Relaxed surfaces of YCa3Zn4 (Amm2)

Miller indices refer to the conventional cell with roughly a = 8.7 Å, b = 4.1 Å, c = 11.4 Å. A slab's termination, or an adsorbate's site, needn't be the most stable one. Unless it was free, the lattice is the bulk crystal's, which may come from another functional.

A (104) slab (12 Ca, 4 Y and 16 Zn atoms), relaxed in r2SCAN with the first 16 atoms held:
32
Lattice="4.0007 0 0 2.0004 18.7453 0 0 0 27.1835" pbc="T T F"
Zn 4.001 15.92 11.29
Ca 2 18.36 11.478
Ca 2 6.706 11.679
Zn 4.001 9.144 11.973
Zn 4.001 11.726 12.611
Y 2 14.079 12.763
Ca 2 2.447 13.021
Zn 4.001 4.845 13.204
Zn 4.001 7.393 13.976
Ca 2 9.833 14.163
Ca 4.001 16.924 14.365
Zn 4.001 0.617 14.658
Zn 4.001 3.199 15.297
Y 2 5.552 15.448
Ca 4.001 12.665 15.706
Zn 2 15.064 15.89
Ca 4.001 0.529 7.707
Zn 2 3.04 7.979
Zn 2 5.415 8.771
Ca 2 15.207 9.001
Zn 4.001 17.578 9.302
Zn 2 1.383 9.95
Y 4.001 3.691 10.158
Ca 2 10.963 10.375
Zn 4.001 13.396 10.625
Zn 2 17.65 16.628
Ca 2 1.321 16.872
Ca 4.001 8.559 17.151
Zn 2 10.921 17.353
Zn 2 13.528 17.951
Y 4.001 15.811 17.989
Ca 4.001 11.878 19.435

A (211) slab (12 Ca, 4 Y and 16 Zn atoms), relaxed in r2SCAN with the first 16 atoms held:
32
Lattice="5.9755 0 0 2.6786 11.6948 0 0 0 25.0554" pbc="T T F"
Zn 7.342 9.57 10.532
Zn 6.003 3.778 10.579
Ca 0.216 0.63 10.788
Y 1.499 6.49 10.773
Ca 3.075 3.054 11.384
Ca 4.414 8.898 11.381
Zn 4.588 5.783 11.612
Zn 6.037 11.605 11.642
Zn 6.003 7.14 13.414
Zn 4.663 1.348 13.46
Y 6.135 4.06 13.655
Ca 7.531 9.894 13.67
Ca 1.735 0.624 14.266
Ca 3.075 6.468 14.263
Zn 3.249 3.353 14.494
Zn 4.698 9.175 14.524
Zn 5.939 0.246 7.892
Ca 1.494 3.066 7.902
Zn 7.339 6.214 7.911
Y 2.778 8.846 8.121
Ca 5.692 11.255 8.45
Ca 4.383 5.454 8.472
Zn 4.606 2.3 8.74
Zn 5.839 8.164 8.717
Zn 4.717 4.682 16.311
Zn 6.064 10.643 16.3
Y 4.876 1.633 16.386
Ca 6.212 7.427 16.564
Zn 1.946 0.875 17.169
Ca 1.739 3.939 17.187
Zn 3.298 6.608 17.208
Ca 3.12 9.853 17.158
